Relaxed point defects in La2Zr2O7 (Fd-3m)

Each is one defect in a periodic cell, named by the atoms that it adds and removes. Nearby atoms may have rearranged, and its site needn't be the most stable one. Unless it was free, the lattice is the bulk crystal's, which may come from another functional.

N in place of one O atom (La16NO55Zr16, charge -1), loosely relaxed in r2SCAN:
88
Lattice="0 10.8142 0 -10.8142 0 0 0 0 10.8142" pbc="T T T"
Zr -5.437 0.045 0.043
La -8.058 2.661 0.032
La -5.402 5.407 0.001
O -1.345 4.049 0.883
O -6.734 9.417 0.872
N -6.359 1.352 1.348
O -1.827 1.351 1.347
O -9.458 4.529 1.35
O -7.237 6.756 1.347
O -0.881 6.758 1.349
O -9.458 8.987 1.347
O -4.038 9.909 1.344
O -9.487 1.346 1.351
O -4.04 3.608 1.351
O -4.056 6.762 1.352
O -6.736 4.097 1.828
O -1.342 9.47 1.82
La -8.049 0.028 2.672
Zr -2.71 0.003 2.698
La -10.809 2.7 2.696
Zr -5.436 2.657 2.655
Zr -8.112 5.411 2.701
La -2.717 5.387 2.71
La -5.413 8.12 2.702
Zr 0.001 8.113 2.7
O -4.038 1.353 3.606
O -9.463 6.758 3.591
O -1.343 0.88 4.046
O -8.993 4.052 4.049
O -6.736 1.835 4.096
O -4.482 4.071 4.068
O -1.34 4.052 4.054
O -6.759 6.294 4.054
O -1.352 7.223 4.055
O -9.959 9.442 4.072
O -6.753 9.458 4.061
O -3.582 9.465 4.052
O -9.458 1.353 4.522
O -4.058 6.77 4.516
Zr -10.812 0 5.402
La -5.412 0.003 5.397
Zr -8.111 2.704 5.409
La -2.718 2.709 5.388
Zr -5.399 5.397 5.393
La 0.001 5.404 5.403
La -8.108 8.116 5.402
Zr -2.702 8.113 5.401
O -6.759 4.058 6.296
O -1.353 9.46 6.296
O -4.057 8.995 6.746
O -4.056 1.348 6.753
O -7.238 1.352 6.756
O -0.881 1.352 6.754
O -9.463 3.594 6.755
O -4.059 4.522 6.766
O -9.468 6.764 6.752
O -6.283 6.759 6.755
O -1.821 6.76 6.756
O -9.463 9.922 6.756
O -1.354 4.057 7.221
O -6.759 9.461 7.224
Zr -8.112 -0.001 8.104
Zr -10.812 2.702 8.109
La -5.405 2.693 8.11
La -8.119 5.41 8.104
Zr -2.702 5.404 8.11
La -10.813 8.116 8.113
Zr -5.4 8.12 8.118
La -2.719 10.809 8.128
O -9.46 1.35 8.98
O -4.058 6.748 8.99
O -6.735 0.872 9.416
O -9.959 4.077 9.438
O -4.481 9.446 9.444
O -1.344 1.825 9.466
O -6.755 4.06 9.457
O -3.585 4.054 9.46
O -1.353 6.295 9.457
O -6.759 7.222 9.457
O -8.991 9.465 9.463
O -1.343 9.464 9.462
O -4.039 1.349 9.905
O -9.462 6.758 9.918
La -10.808 0.003 10.808
Zr -2.711 2.701 10.813
Zr 0.001 5.403 10.811
Zr -8.111 8.107 10.81
La -2.715 8.128 10.805

N in place of one O atom (La16NO55Zr16, charge +1), loosely relaxed in r2SCAN:
88
Lattice="0 10.8142 0 -10.8142 0 0 0 0 10.8142" pbc="T T T"
La -10.799 -0.001 0.002
La -8.089 2.722 -0.001
Zr -0.036 5.411 0.015
La -2.708 8.111 0.015
Zr -8.115 8.161 0.02
O -1.514 4.092 0.885
O -6.807 9.644 0.907
O -4.51 2.923 1.011
N -5.484 1.793 1.051
O -1.846 1.36 1.345
O -4.047 9.839 1.347
O -9.413 1.36 1.362
O -9.518 4.525 1.381
O -4.062 6.69 1.362
O -7.232 6.816 1.378
O -0.875 6.776 1.375
O -9.482 8.988 1.376
O -6.787 4.08 1.918
O -1.361 9.488 1.888
Zr -2.754 0.025 2.703
La -0.023 2.716 2.691
Zr -8.137 5.43 2.727
La -5.408 8.13 2.695
Zr -0.015 8.122 2.725
La -2.619 5.564 2.818
La -8.283 10.713 2.821
Zr -5.483 2.726 2.915
O -9.482 6.774 3.64
O -4.075 1.385 3.725
O -4.398 4.158 3.941
O -6.866 1.696 3.963
O -1.377 0.872 4.054
O -9.008 4.063 4.075
O -1.318 4.069 4.072
O -6.771 6.292 4.081
O -1.367 7.233 4.072
O -6.774 9.428 4.073
O -9.934 9.471 4.073
O -3.603 9.487 4.067
O -9.517 1.364 4.525
O -4.065 6.808 4.521
Zr -0.028 0.011 5.428
Zr -8.143 2.692 5.412
La -2.683 2.696 5.408
La -10.794 5.397 5.44
Zr -5.387 5.427 5.405
La -8.085 8.077 5.449
Zr -2.719 8.138 5.429
La -5.406 10.787 5.423
O -6.704 4 6.143
O -1.36 9.468 6.295
O -7.24 1.334 6.739
O -4.056 1.353 6.736
O -4.036 4.521 6.744
O -0.869 1.377 6.761
O -9.422 3.595 6.786
O -6.27 6.722 6.79
O -9.458 6.75 6.803
O -1.846 6.773 6.769
O -4.077 8.994 6.76
O -9.476 9.941 6.768
O -1.318 4.073 7.28
O -6.772 9.432 7.265
Zr -8.114 0.001 8.114
Zr -10.78 2.71 8.118
La -5.375 2.677 8.122
Zr -2.704 5.41 8.119
Zr -5.4 8.105 8.126
La -0.004 8.118 8.13
La -2.695 10.793 8.082
La -8.13 5.416 8.158
O -9.438 1.37 9.008
O -4.075 6.741 9.017
O -6.761 4.064 9.447
O -6.764 0.86 9.472
O -1.293 1.788 9.474
O -9.929 4.064 9.491
O -3.581 4.07 9.493
O -1.351 6.306 9.468
O -6.751 7.248 9.505
O -4.458 9.438 9.459
O -9.017 9.473 9.478
O -1.341 9.458 9.49
O -3.96 1.287 9.679
O -9.46 6.766 9.986
Zr -2.671 2.627 10.71
Zr -5.335 0 10.756
La -5.454 5.464 10.783

N in place of one O atom (La16NO55Zr16, charge +3), loosely relaxed in r2SCAN:
88
Lattice="0 10.8142 0 -10.8142 0 0 0 0 10.8142" pbc="T T T"
La -10.808 0.008 0.004
La -2.626 8.044 0.008
Zr -8.135 8.093 0.026
Zr -5.33 10.426 0.035
Zr -2.64 2.782 0.061
O -1.332 4.067 0.902
O -6.815 9.537 1.018
O -1.819 1.349 1.347
O -9.468 4.553 1.337
O -9.401 1.368 1.352
O -4.029 3.634 1.401
O -7.221 6.742 1.359
O -4.057 6.759 1.353
O -0.901 6.755 1.355
O -9.486 8.979 1.374
O -4.033 9.821 1.382
O -6.791 3.958 1.814
O -1.339 9.462 1.832
La -10.795 2.709 2.722
Zr -8.109 5.393 2.705
La -2.678 5.439 2.717
Zr -0.018 8.086 2.714
Zr -2.669 10.807 2.724
Zr -5.329 2.839 2.809
La -5.4 8.051 2.777
La -8.295 10.711 2.818
O -4.105 1.327 3.479
O -9.45 6.75 3.581
O -6.797 1.792 3.915
O -9.005 4.036 4.046
O -1.37 0.883 4.076
O -1.362 4.037 4.051
O -4.519 4.055 4.106
O -6.758 6.274 4.064
O -1.357 7.2 4.057
O -9.956 9.443 4.085
O -6.771 9.448 4.089
O -3.557 9.472 4.07
O -9.481 1.325 4.541
O -4.066 6.758 4.527
La -5.407 0.002 5.406
Zr -0.034 0.005 5.407
Zr -8.114 2.688 5.382
La -0.012 5.391 5.398
Zr -5.423 5.452 5.446
La -8.122 8.068 5.39
Zr -2.702 8.094 5.404
La -2.661 2.714 5.459
O -6.761 4.057 6.247
O -1.352 9.458 6.317
O -9.492 6.771 6.739
O -4.062 8.982 6.729
O -0.891 1.337 6.762
O -7.212 1.373 6.785
O -4.059 1.367 6.788
O -9.467 3.55 6.753
O -4.077 4.544 6.775
O -6.332 6.768 6.77
O -1.816 6.757 6.771
O -9.454 9.96 6.78
O -1.365 4.039 7.209
O -6.729 9.512 7.302
La -5.431 2.838 8.021
La -2.642 10.739 7.994
Zr -0.023 2.696 8.104
La -8.151 5.422 8.078
Zr -2.703 5.407 8.117
Zr -5.399 8.086 8.082
La -0.023 8.083 8.113
Zr -8.176 10.787 8.054
O -9.444 1.38 9.003
O -4.061 6.74 8.981
O -1.463 1.807 9.439
O -6.807 4.159 9.398
O -4.396 9.46 9.4
O -3.571 4.041 9.473
O -9.981 4.071 9.457
O -1.344 6.304 9.465
O -6.716 7.359 9.514
O -8.929 9.509 9.501
O -1.327 9.464 9.464
O -6.606 1.081 9.69
O -9.454 6.774 9.926
O -4.383 1.491 10.183
N -5.741 1.706 10.727
La -8.244 2.874 10.762
Zr -10.812 5.444 10.812
La -5.398 5.397 10.811

N in place of one O atom (La16NO55Zr16, atomic moments summing to 0.7 μB), loosely relaxed in r2SCAN:
88
Lattice="0 10.8142 0 -10.8142 0 0 0 0 10.8142" pbc="T T T"
Zr -2.715 2.7 0.001
La -5.411 5.398 0.001
O -1.347 4.05 0.879
O -6.738 9.448 0.884
O -9.493 1.352 1.346
O -1.831 1.351 1.348
O -9.458 4.519 1.344
O -7.234 6.757 1.348
O -4.057 6.759 1.347
O -0.878 6.759 1.348
O -4.047 9.913 1.337
N -6.291 1.35 1.351
O -4.045 3.607 1.361
O -9.457 8.997 1.353
O -6.74 4.065 1.816
O -1.349 9.465 1.822
Zr -2.714 0.003 2.696
Zr -5.389 2.749 2.747
La -0.009 2.704 2.702
Zr -8.109 5.407 2.701
La -2.699 5.412 2.705
La -5.41 8.119 2.695
Zr -0.002 8.11 2.699
La -8.156 10.81 2.708
O -4.048 1.361 3.6
O -9.457 6.759 3.58
O -1.348 0.878 4.049
O -6.77 9.467 4.049
O -3.589 9.466 4.048
O -6.736 1.826 4.072
O -8.994 4.054 4.051
O -4.464 4.085 4.083
O -1.346 4.058 4.057
O -6.754 6.281 4.053
O -1.349 7.228 4.052
O -9.932 9.461 4.052
O -9.457 1.347 4.513
O -4.059 6.773 4.518
La -5.411 0.004 5.397
Zr -0.002 0 5.404
Zr -8.11 2.706 5.407
La -2.699 2.708 5.41
Zr -5.398 5.416 5.413
La 0 5.408 5.405
La -8.106 8.109 5.405
Zr -2.703 8.113 5.401
O -6.755 4.057 6.285
O -1.349 9.463 6.292
O -4.059 8.992 6.741
O -7.237 1.352 6.757
O -4.058 1.351 6.755
O -0.877 1.351 6.756
O -9.458 3.588 6.758
O -4.06 4.523 6.771
O -9.459 6.758 6.754
O -6.294 6.76 6.755
O -1.824 6.758 6.755
O -9.458 9.929 6.754
O -1.35 4.054 7.225
O -6.755 9.461 7.234
La -5.412 2.698 8.117
Zr -0.002 2.702 8.107
La -8.105 5.408 8.108
Zr -2.703 5.404 8.11
Zr -5.399 8.102 8.099
La 0.001 8.11 8.107
Zr -8.111 10.811 8.106
La -2.7 10.809 8.103
O -9.459 1.355 8.993
O -4.06 6.744 8.988
O -6.74 0.883 9.446
O -4.465 9.433 9.429
O -1.348 1.827 9.464
O -9.931 4.055 9.459
O -6.77 4.051 9.466
O -3.589 4.052 9.465
O -1.349 6.29 9.46
O -6.754 7.237 9.458
O -8.994 9.464 9.462
O -1.347 9.459 9.458
O -4.046 1.34 9.905
O -9.457 6.757 9.924
La -8.157 2.71 10.802
Zr -0.002 5.407 10.813
Zr -8.109 8.109 10.81
La -2.7 8.105 10.806
Zr -5.39 10.77 10.765
La -0.009 10.812 10.811

N in place of one O atom (La16NO55Zr16, charge +2, atomic moments summing to 0.7 μB), loosely relaxed in r2SCAN:
88
Lattice="0 10.8142 0 -10.8142 0 0 0 0 10.8142" pbc="T T T"
Zr -0.048 5.424 0.017
La -2.69 8.101 0.021
Zr -8.125 8.152 0.019
La -10.799 10.794 0.023
O -1.504 4.088 0.881
O -6.787 9.604 0.886
O -4.448 2.745 1.107
N -5.351 1.731 1.154
O -1.821 1.357 1.337
O -4.056 9.897 1.337
O -9.411 1.361 1.36
O -9.504 4.529 1.359
O -4.064 6.694 1.357
O -7.234 6.786 1.354
O -0.875 6.779 1.378
O -9.475 8.992 1.381
O -6.759 4.027 1.895
O -1.363 9.481 1.887
Zr -2.744 0.034 2.712
La -0.02 2.704 2.705
Zr -8.129 5.42 2.723
La -5.404 8.127 2.697
Zr -0.009 8.123 2.729
La -2.61 5.572 2.811
La -8.273 10.724 2.81
Zr -5.518 2.794 3.019
O -9.467 6.766 3.616
O -4.097 1.393 3.697
O -6.861 1.688 4.009
O -4.378 4.165 3.98
O -1.377 0.885 4.056
O -9.002 4.054 4.064
O -1.321 4.073 4.072
O -6.755 6.289 4.058
O -1.349 7.227 4.079
O -6.773 9.433 4.069
O -9.921 9.464 4.079
O -3.594 9.488 4.058
O -9.513 1.358 4.517
O -4.057 6.811 4.514
Zr -0.022 0.009 5.424
Zr -8.157 2.691 5.429
La -2.683 2.704 5.417
La -10.797 5.407 5.431
Zr -5.384 5.449 5.418
La -8.102 8.087 5.432
Zr -2.711 8.135 5.424
La -5.404 10.789 5.426
O -6.695 3.995 6.079
O -1.349 9.462 6.295
O -4.061 1.358 6.739
O -0.873 1.378 6.748
O -4.079 8.991 6.745
O -7.245 1.362 6.784
O -9.429 3.617 6.786
O -4.059 4.533 6.774
O -6.301 6.73 6.778
O -9.468 6.767 6.784
O -1.862 6.767 6.778
O -9.468 9.971 6.78
O -1.342 4.063 7.283
O -6.761 9.457 7.286
Zr -8.115 0.011 8.132
Zr -10.792 2.711 8.085
La -5.386 2.683 8.13
La -8.143 5.445 8.147
Zr -2.715 5.409 8.131
Zr -5.406 8.094 8.089
La -0.009 8.123 8.124
La -2.682 10.794 8.067
O -9.438 1.392 9.005
O -4.097 6.732 9.007
O -6.782 4.077 9.44
O -4.44 9.408 9.436
O -1.288 1.769 9.451
O -9.958 4.063 9.485
O -3.603 4.066 9.542
O -1.369 6.319 9.483
O -6.759 7.261 9.486
O -9.02 9.48 9.488
O -1.345 9.459 9.491
O -6.768 0.905 9.552
O -3.965 1.274 9.698
O -9.465 6.762 9.962
Zr -2.62 2.613 10.682
La -8.238 2.784 10.745
La -5.482 5.525 10.74
Zr -5.324 10.726 10.683
